Relaxed structures: P63mc GaN(0001)A on P63/mmc BN(0001)

4 cells of GaN(0001)A on 7 of BN(0001), with [2-1-10] along [5-4-10]; the film is strained by +4.0% and +4.0% in the plane and −1.9% along its normal. The learned potential PET-MAD placed the film on the substrate, for up to three pairs of terminations. DFT then relaxed up to 6 Å on each side of the interface, with the rest of the substrate held and the rest of the film rigid, and the same atoms of each slab alone.

The strained slab of P63mc GaN(0001)A alone (36 Ga and 36 N atoms), relaxed in r2SCAN+rVV10:
72
Lattice="-1.2511 6.5011 0 -5.0046 -4.3341 0 0 0 35.84" pbc="T T F"
N -3.756 0.74 6.9
Ga -2.657 -0.529 7.956
Ga -5.405 0.422 7.955
Ga -3.206 2.326 7.956
N -2.505 4.352 8.362
Ga -5.007 -2.872 8.565
N -4.4 -1.119 8.768
N -1.824 1.112 8.768
N -5.044 2.227 8.768
Ga -2.505 4.353 10.446
Ga -4.374 -1.044 10.701
Ga -1.902 1.097 10.701
Ga -4.992 2.168 10.701
N -5.007 -2.871 11.248
N -2.489 -0.723 11.213
N -5.657 0.375 11.213
N -3.123 2.57 11.213
Ga -5.008 -2.87 13.18
Ga -2.506 -0.703 13.18
Ga -5.634 0.38 13.18
Ga -3.131 2.547 13.18
N -4.383 -1.065 13.76
N -1.88 1.102 13.76
N -5.008 2.186 13.76
N -2.506 4.353 13.76
Ga -4.383 -1.064 15.721
Ga -1.88 1.103 15.721
Ga -5.008 2.187 15.721
Ga -2.506 4.354 15.721
N -5.007 -2.869 16.303
N -2.505 -0.702 16.303
N -5.633 0.382 16.303
N -3.131 2.549 16.303
Ga -5.008 -2.87 18.264
Ga -2.506 -0.703 18.264
Ga -5.634 0.38 18.264
Ga -3.131 2.547 18.264
N -4.383 -1.065 18.844
N -1.88 1.102 18.844
N -5.008 2.186 18.844
N -2.506 4.353 18.844
Ga -4.383 -1.064 20.805
Ga -1.88 1.103 20.805
Ga -5.008 2.187 20.805
Ga -2.506 4.354 20.805
N -5.007 -2.869 21.387
N -2.505 -0.702 21.387
N -5.633 0.382 21.387
N -3.131 2.549 21.387
Ga -5.008 -2.87 23.348
Ga -2.506 -0.703 23.348
Ga -5.634 0.38 23.348
Ga -3.131 2.547 23.348
N -4.383 -1.065 23.928
N -1.88 1.102 23.928
N -5.008 2.186 23.928
N -2.506 4.353 23.928
Ga -4.394 -1.099 25.881
Ga -1.844 1.109 25.883
Ga -5.031 2.213 25.882
Ga -2.506 4.352 25.882
N -5.007 -2.871 26.436
N -2.491 -0.72 26.466
N -5.654 0.376 26.467
N -3.124 2.567 26.469
Ga -2.702 -0.478 28.389
Ga -5.333 0.435 28.387
Ga -3.23 2.258 28.389
Ga -5.006 -2.872 28.45
N -4.391 -1.092 28.921
N -1.855 1.105 28.921
N -5.024 2.203 28.923

The interface (42 B, 36 Ga and 78 N atoms), relaxed in r2SCAN+rVV10:
156
Lattice="-1.2511 6.5011 0 -5.0046 -4.3341 0 0 0 56" pbc="T T F"
B -4.988 -2.889 6.883
N -4.988 -1.444 6.882
N -2.486 -1.444 6.882
B -3.737 -0.722 6.883
B -1.234 -0.722 6.883
N -3.737 0.723 6.882
N -1.235 0.723 6.882
B -4.988 1.445 6.883
B -2.486 1.445 6.883
N -4.988 2.89 6.882
N -2.486 2.89 6.882
B -3.737 3.612 6.883
B -1.234 3.612 6.883
N -1.235 5.057 6.882
N -5.014 -2.898 10.206
B -5.014 -1.454 10.206
B -2.512 -1.454 10.206
N -3.763 -0.732 10.206
N -1.261 -0.731 10.206
B -3.763 0.713 10.206
B -1.261 0.713 10.206
N -5.014 1.436 10.206
N -2.512 1.436 10.206
B -5.014 2.88 10.206
B -2.512 2.88 10.206
N -3.763 3.603 10.206
N -1.261 3.603 10.206
B -1.261 5.047 10.206
B -5.005 -2.889 13.574
N -5.005 -1.445 13.574
N -2.502 -1.445 13.574
B -3.753 -0.722 13.574
B -1.251 -0.722 13.574
N -3.753 0.722 13.574
N -1.251 0.722 13.574
B -5.005 1.445 13.574
B -2.502 1.445 13.574
N -5.005 2.889 13.574
N -2.502 2.889 13.574
B -3.753 3.612 13.574
B -1.251 3.612 13.574
N -1.251 5.056 13.574
N -5.005 -2.889 16.81
B -5.005 -1.445 16.81
B -2.502 -1.445 16.81
N -3.753 -0.722 16.81
N -1.251 -0.722 16.81
B -3.753 0.722 16.81
B -1.251 0.722 16.81
N -5.005 1.445 16.81
N -2.502 1.445 16.81
B -5.005 2.889 16.81
B -2.502 2.889 16.81
N -3.753 3.612 16.81
N -1.251 3.612 16.81
B -1.251 5.056 16.81
B -4.992 -2.81 20.158
N -4.993 -1.365 20.159
N -2.49 -1.365 20.157
B -3.741 -0.643 20.158
B -1.239 -0.643 20.157
N -3.741 0.802 20.157
N -1.239 0.802 20.16
B -4.993 1.524 20.159
B -2.491 1.524 20.159
N -4.993 2.969 20.158
N -2.49 2.969 20.159
B -3.741 3.691 20.158
B -1.239 3.691 20.159
N -1.239 5.136 20.157
N -3.743 3.778 23.446
B -4.994 -1.272 23.538
B -2.497 -1.28 23.494
N -3.742 -0.556 23.513
B -3.745 0.887 23.534
B -1.241 0.89 23.549
N -4.992 1.611 23.502
N -2.49 1.615 23.528
B -4.99 3.05 23.491
B -2.489 3.061 23.476
N -1.241 3.78 23.499
B -1.235 5.222 23.54
N -4.99 -2.724 23.557
N -1.243 -0.556 23.558
Ga -4.421 -2.885 26.585
Ga -1.833 -0.665 26.584
Ga -2.449 2.489 26.596
N -3.05 0.735 26.818
N -0.63 2.847 26.819
N -3.736 3.981 26.802
N -1.268 6.197 26.821
Ga -0.593 2.944 28.75
Ga -3.154 0.719 28.75
Ga -1.201 6.117 28.752
Ga -3.736 3.983 28.867
N -4.355 -2.877 29.357
N -1.859 -0.719 29.357
N -4.986 0.371 29.385
N -2.489 2.541 29.354
Ga -4.361 -2.88 31.325
Ga -1.859 -0.713 31.325
Ga -4.986 0.371 31.325
Ga -2.484 2.538 31.325
N -3.11 0.732 31.905
N -0.607 2.899 31.905
N -3.735 3.982 31.905
N -1.233 6.149 31.905
Ga -3.111 0.733 33.867
Ga -0.608 2.9 33.867
Ga -3.736 3.983 33.867
Ga -1.234 6.15 33.867
N -4.362 -2.878 34.449
N -1.859 -0.711 34.449
N -4.987 0.372 34.449
N -2.485 2.539 34.449
Ga -4.361 -2.88 36.409
Ga -1.859 -0.713 36.409
Ga -4.986 0.371 36.409
Ga -2.484 2.538 36.409
N -3.11 0.732 36.989
N -0.607 2.899 36.989
N -3.735 3.982 36.989
N -1.233 6.149 36.989
Ga -3.111 0.733 38.951
Ga -0.608 2.9 38.951
Ga -3.736 3.983 38.951
Ga -1.234 6.15 38.951
N -4.362 -2.878 39.533
N -1.859 -0.711 39.533
N -4.987 0.372 39.533
N -2.485 2.539 39.533
Ga -4.361 -2.88 41.493
Ga -1.859 -0.713 41.493
Ga -4.986 0.371 41.493
Ga -2.484 2.538 41.493
N -3.11 0.732 42.074
N -0.607 2.899 42.074
N -3.735 3.982 42.074
N -1.233 6.149 42.074
Ga -3.109 0.732 44.039
Ga -0.604 2.895 44.067
Ga -3.74 3.982 44.067
Ga -1.231 6.155 44.067
N -4.36 -2.879 44.558
N -1.867 -0.703 44.57
N -4.973 0.374 44.569
N -2.488 2.526 44.569
Ga -4.36 -2.881 46.614
Ga -1.826 -0.75 46.576
Ga -5.034 0.361 46.576
Ga -2.466 2.585 46.576
N -0.603 2.893 46.937
N -3.739 3.979 46.935
N -1.231 6.151 46.935
N -3.108 0.732 47.126
Ga -3.112 0.743 49.049

The strained slab of P63mc GaN(0001)A alone (36 Ga and 36 N atoms), relaxed in r2SCAN+rVV10:
72
Lattice="-1.2511 6.5011 0 -5.0046 -4.3341 0 0 0 35.84" pbc="T T F"
Ga -4.417 -2.879 6.697
Ga -1.843 -0.653 6.696
Ga -2.448 2.506 6.697
N -3.048 0.754 6.918
N -0.628 2.851 6.918
N -3.736 3.992 6.898
N -1.276 6.208 6.919
Ga -0.593 2.953 8.849
Ga -3.156 0.734 8.85
Ga -1.204 6.125 8.851
Ga -3.737 3.993 8.969
N -4.356 -2.868 9.454
N -1.862 -0.709 9.454
N -4.988 0.381 9.483
N -2.49 2.553 9.454
Ga -4.362 -2.869 11.425
Ga -1.86 -0.702 11.425
Ga -4.988 0.381 11.425
Ga -2.485 2.549 11.425
N -3.111 0.742 12.005
N -0.609 2.909 12.005
N -3.736 3.993 12.005
N -1.234 6.16 12.005
Ga -3.112 0.743 13.966
Ga -0.61 2.91 13.966
Ga -3.737 3.994 13.966
Ga -1.235 6.161 13.966
N -4.363 -2.868 14.548
N -1.861 -0.701 14.548
N -4.989 0.383 14.548
N -2.486 2.55 14.548
Ga -4.362 -2.869 16.509
Ga -1.86 -0.702 16.509
Ga -4.988 0.381 16.509
Ga -2.485 2.549 16.509
N -3.111 0.742 17.089
N -0.609 2.909 17.089
N -3.736 3.993 17.089
N -1.234 6.16 17.089
Ga -3.112 0.743 19.05
Ga -0.61 2.91 19.05
Ga -3.737 3.994 19.05
Ga -1.235 6.161 19.05
N -4.363 -2.868 19.632
N -1.861 -0.701 19.632
N -4.989 0.383 19.632
N -2.486 2.55 19.632
Ga -4.362 -2.869 21.593
Ga -1.86 -0.702 21.593
Ga -4.988 0.381 21.593
Ga -2.485 2.549 21.593
N -3.111 0.742 22.173
N -0.609 2.909 22.173
N -3.736 3.993 22.173
N -1.234 6.16 22.173
Ga -3.111 0.742 24.139
Ga -0.605 2.905 24.166
Ga -3.741 3.992 24.167
Ga -1.232 6.165 24.167
N -4.362 -2.869 24.658
N -1.868 -0.692 24.669
N -4.975 0.384 24.668
N -2.49 2.536 24.668
Ga -4.362 -2.871 26.713
Ga -1.827 -0.74 26.676
Ga -5.036 0.371 26.676
Ga -2.467 2.595 26.676
N -0.604 2.904 27.036
N -3.741 3.99 27.035
N -1.232 6.162 27.035
N -3.109 0.742 27.226
Ga -3.113 0.753 29.149
